Relaxed point defects in TiAl2O5 (C2/c)

Each is one defect in a periodic cell, named by the atoms that it adds and removes. Nearby atoms may have rearranged, and its site needn't be the most stable one. Unless it was free, the lattice is the bulk crystal's, which may come from another functional.

One interstitial F atom (Al24FO60Ti12, charge -1), loosely relaxed in r2SCAN:
97
Lattice="-9.5483 0 -0.0547 -2.2587 7.3621 -6.4212 -2.2587 -7.3621 -6.4212" pbc="T T T"
O -12.625 -0.782 -11.869
Al -8.594 0.02 -11.473
O -9.921 -1.435 -11.282
O -5.163 0.97 -11.239
Al -11.243 0.042 -11.077
O -7.203 -0.796 -10.68
O -12.003 1.654 -10.688
O -4.828 -1.705 -9.979
O -9.623 0.765 -10.032
O -4.986 3.074 -9.898
Ti -10.513 -2.424 -9.734
Ti -10.581 2.468 -9.666
Ti -5.789 -0.004 -9.648
O -6.703 -3.214 -9.304
O -11.474 -0.763 -9.329
O -6.794 1.608 -9.282
O -9.067 -1.636 -8.735
O -9.11 3.218 -8.658
O -4.337 -4.139 -8.612
O -4.353 0.752 -8.582
Al -9.853 -4.987 -8.304
Al -9.851 -0.019 -8.294
Al -9.828 4.861 -8.276
Al -5.028 -2.488 -8.216
Al -5.074 2.399 -8.184
O -11.199 -3.533 -8.091
O -11.181 1.484 -8.092
O -6.377 -1.04 -8.045
O -6.411 3.87 -8.037
Al -2.964 -4.952 -7.804
Al -7.745 -2.496 -7.846
Al -2.966 -0.072 -7.784
Al -7.752 2.398 -7.838
Al -2.924 4.867 -7.816
O -8.392 -4.216 -7.575
O -3.68 3.248 -7.456
O -8.452 5.678 -7.466
O -3.637 -1.722 -7.411
O -8.462 0.752 -7.444
O -10.96 -0.626 -6.858
O -10.848 -5.685 -6.793
O -6.079 -3.239 -6.793
O -6.069 1.718 -6.77
O -10.86 4.161 -6.82
O -6.075 6.586 -6.788
F -9.635 -2.474 -6.613
Ti -11.604 -2.499 -6.494
Ti -6.958 -0.001 -6.467
Ti -6.984 4.878 -6.523
Ti -7.029 -4.903 -6.445
Ti -2.264 2.457 -6.413
O -7.958 -6.615 -6.11
O -3.182 -4.194 -6.058
O -3.226 0.837 -6.064
O -7.96 3.205 -6.101
O -3.181 5.664 -6.076
O -7.744 -1.632 -6.012
O -5.612 -5.698 -5.41
O -5.524 -0.737 -5.409
O -10.361 1.696 -5.445
O -5.591 4.128 -5.414
Al -11.094 0.071 -5.079
Al -11.099 4.947 -5.07
Al -11.204 -4.97 -5.004
O -10.709 -3.266 -4.961
Al -6.294 -2.362 -5.037
Al -6.325 2.497 -5.036
O -7.741 -3.874 -4.899
Al -9.082 -2.47 -4.78
O -2.881 -1.367 -4.835
O -7.632 1.025 -4.845
O -2.882 3.479 -4.82
Al -4.254 -4.88 -4.6
Al -4.179 0.068 -4.59
Al -8.977 2.492 -4.636
Al -4.201 4.939 -4.624
O -9.689 -0.791 -4.352
O -4.939 -3.222 -4.257
O -9.714 4.13 -4.28
O -4.948 1.69 -4.216
O -2.561 0.772 -3.572
O -7.357 3.212 -3.603
O -7.269 -1.679 -3.545
Ti -3.391 -2.467 -3.349
Ti -8.231 -0.042 -3.31
Ti -3.525 2.47 -3.189
O -9.17 -3.195 -2.893
O -4.398 -0.779 -2.862
O -9.2 1.667 -2.899
O -2.052 -1.699 -2.216
O -6.844 0.748 -2.233
Al -2.808 -0.058 -1.84
O -8.913 -1.017 -1.663
O -4.114 1.406 -1.623
Al -5.456 -0.054 -1.43
O -1.421 0.757 -1.036
Ti -9.517 -0.02 -0.097

One interstitial F atom (Al24FO60Ti12, charge +1), loosely relaxed in r2SCAN:
97
Lattice="-9.5483 0 -0.0547 -2.2587 7.3621 -6.4212 -2.2587 -7.3621 -6.4212" pbc="T T T"
Ti -4.509 0.007 -12.798
O -12.611 -0.776 -11.848
Al -8.562 0.053 -11.441
O -5.116 1.015 -11.251
O -9.897 -1.434 -11.247
Al -11.23 0.037 -11.053
O -7.192 -0.831 -10.683
O -11.981 1.681 -10.688
O -4.845 -1.673 -9.96
O -9.635 0.76 -10.019
O -4.914 3.153 -9.997
O -7.167 1.54 -9.853
Ti -10.563 -2.44 -9.616
Ti -5.801 -0.007 -9.625
Ti -10.589 2.449 -9.647
O -6.696 -3.231 -9.292
O -11.476 -0.761 -9.302
O -4.332 -4.122 -8.592
O -9.101 -1.651 -8.624
O -4.284 0.793 -8.613
O -6.538 1.57 -8.56
O -9.143 3.271 -8.639
Al -9.846 -0.021 -8.256
Al -4.922 2.467 -8.276
Al -9.849 -4.951 -8.244
Al -5.065 -2.486 -8.214
Al -9.842 4.902 -8.244
O -11.164 -3.46 -8.058
O -11.159 1.447 -8.052
O -6.423 -1.037 -8.021
O -6.403 3.885 -7.998
Al -7.72 -2.515 -7.885
Al -2.941 -4.942 -7.822
Al -2.946 -0.031 -7.793
Al -2.94 4.896 -7.797
Al -7.896 2.524 -7.703
O -8.47 -4.123 -7.473
O -3.685 -1.667 -7.42
O -8.504 0.82 -7.379
O -3.646 3.264 -7.409
O -8.434 5.668 -7.445
O -10.855 -5.665 -6.811
O -6.122 -3.204 -6.778
O -10.862 -0.755 -6.799
O -10.834 4.147 -6.791
O -6.07 6.594 -6.78
F -5.822 1.689 -6.512
Ti -7.074 -4.91 -6.435
Ti -2.247 -2.418 -6.389
Ti -7.129 -0.106 -6.385
Ti -11.769 2.47 -6.413
Ti -6.971 4.957 -6.382
O -7.968 -6.609 -6.096
O -3.171 -4.142 -6.115
O -8.011 -1.69 -6.092
O -3.164 5.667 -6.061
O -3.173 0.768 -6.043
O -7.899 3.168 -6.029
O -5.584 -5.699 -5.552
O -10.384 -3.233 -5.411
O -5.625 -0.777 -5.409
O -10.353 1.681 -5.412
O -5.577 4.108 -5.381
Al -11.099 -4.878 -5.08
Al -11.081 4.959 -5.054
Al -6.334 -2.439 -5.021
Al -11.104 0.044 -5.043
Al -6.315 2.515 -4.892
Al -4.208 -4.809 -4.804
O -7.667 -3.889 -4.839
O -2.892 -1.438 -4.804
O -7.622 1.011 -4.826
O -2.862 3.48 -4.797
Al -9.012 -2.427 -4.592
Al -4.219 0.032 -4.614
Al -8.975 2.495 -4.603
Al -4.18 4.923 -4.607
O -4.935 -3.224 -4.274
O -9.717 -0.775 -4.26
O -9.701 4.137 -4.258
O -4.931 1.661 -4.175
O -7.364 -1.702 -3.592
O -2.567 0.746 -3.542
O -7.348 3.214 -3.536
Ti -3.563 -2.454 -3.171
Ti -8.294 -0.004 -3.214
Ti -3.499 2.435 -3.168
O -9.249 -3.222 -2.889
O -4.466 -0.78 -2.868
O -9.216 1.694 -2.892
O -2.088 -1.696 -2.185
O -6.86 0.77 -2.204
Al -2.789 -0.038 -1.81
O -8.901 -1.031 -1.641
O -4.149 1.414 -1.621
Al -5.476 -0.041 -1.414
O -1.402 0.771 -1.025

One interstitial F atom (Al24FO60Ti12, atomic moments summing to 0.9 μB), loosely relaxed in r2SCAN:
97
Lattice="-9.5483 0 -0.0547 -2.2587 7.3621 -6.4212 -2.2587 -7.3621 -6.4212" pbc="T T T"
O -12.621 -0.778 -11.88
Al -8.578 0.025 -11.47
O -9.908 -1.438 -11.269
O -5.161 0.976 -11.257
Al -11.229 0.017 -11.075
O -7.194 -0.789 -10.671
O -11.969 1.635 -10.686
O -4.808 -1.692 -9.989
O -9.597 0.754 -10.015
O -4.913 3.142 -9.957
Ti -10.532 -2.446 -9.685
Ti -5.757 -0.013 -9.653
Ti -10.535 2.441 -9.66
O -6.686 -3.204 -9.309
O -11.469 -0.765 -9.33
O -6.71 1.677 -9.293
O -9.091 3.223 -8.661
O -4.333 -4.139 -8.628
O -9.095 -1.674 -8.647
O -4.329 0.765 -8.606
Al -9.842 -4.97 -8.301
Al -9.837 -0.035 -8.27
Al -9.832 4.857 -8.28
Al -5.04 -2.499 -8.243
Al -5.067 2.403 -8.209
O -11.216 -3.511 -8.099
O -6.359 -1.03 -8.055
O -11.169 1.474 -8.087
O -6.401 3.899 -8.048
Al -7.708 -2.5 -7.854
Al -2.953 -4.95 -7.83
Al -2.94 -0.044 -7.797
Al -7.723 2.411 -7.845
Al -2.943 4.861 -7.832
O -8.39 -4.198 -7.566
O -8.442 0.767 -7.471
O -3.68 3.243 -7.462
O -8.457 5.683 -7.473
O -3.65 -1.705 -7.427
O -10.949 -0.654 -6.853
O -10.845 -5.664 -6.801
O -6.073 -3.234 -6.801
O -6.069 1.721 -6.786
O -10.855 4.161 -6.815
O -6.079 6.593 -6.794
Ti -11.753 -2.482 -6.478
Ti -6.972 0.001 -6.475
Ti -11.803 2.466 -6.47
Ti -7.011 4.895 -6.477
Ti -7.026 -4.91 -6.45
F -9.763 -2.634 -6.421
O -7.954 -6.612 -6.104
O -3.196 -4.164 -6.085
O -7.794 -1.647 -6.073
O -3.218 0.822 -6.075
O -7.957 3.211 -6.106
O -3.186 5.671 -6.085
O -5.603 -5.694 -5.414
O -5.543 -0.748 -5.418
O -10.364 1.691 -5.446
O -5.591 4.135 -5.421
Al -6.313 -2.376 -5.067
Al -11.095 0.059 -5.086
Al -11.088 4.945 -5.078
Al -11.164 -5.062 -5.032
Al -6.322 2.502 -5.048
O -7.728 -3.88 -4.891
O -7.636 1.025 -4.857
O -10.725 -3.316 -4.849
O -2.894 -1.397 -4.836
O -2.88 3.483 -4.826
Al -9.018 -2.443 -4.67
Al -4.238 -4.871 -4.623
Al -4.187 0.073 -4.625
Al -8.978 2.497 -4.648
Al -4.203 4.939 -4.63
O -4.949 -3.225 -4.265
O -9.703 -0.791 -4.329
O -9.707 4.134 -4.283
O -4.948 1.691 -4.232
O -7.315 -1.691 -3.586
O -2.576 0.758 -3.576
O -7.352 3.212 -3.605
Ti -3.52 -2.417 -3.256
Ti -8.238 -0.012 -3.312
Ti -3.519 2.46 -3.208
O -9.162 -3.207 -2.873
O -4.441 -0.771 -2.874
O -9.202 1.672 -2.909
O -2.069 -1.687 -2.217
O -6.848 0.753 -2.23
Al -2.799 -0.04 -1.824
O -8.912 -1.02 -1.671
O -4.115 1.409 -1.627
Al -5.464 -0.042 -1.415
O -1.411 0.772 -1.04
Ti -9.52 -0.044 -0.119
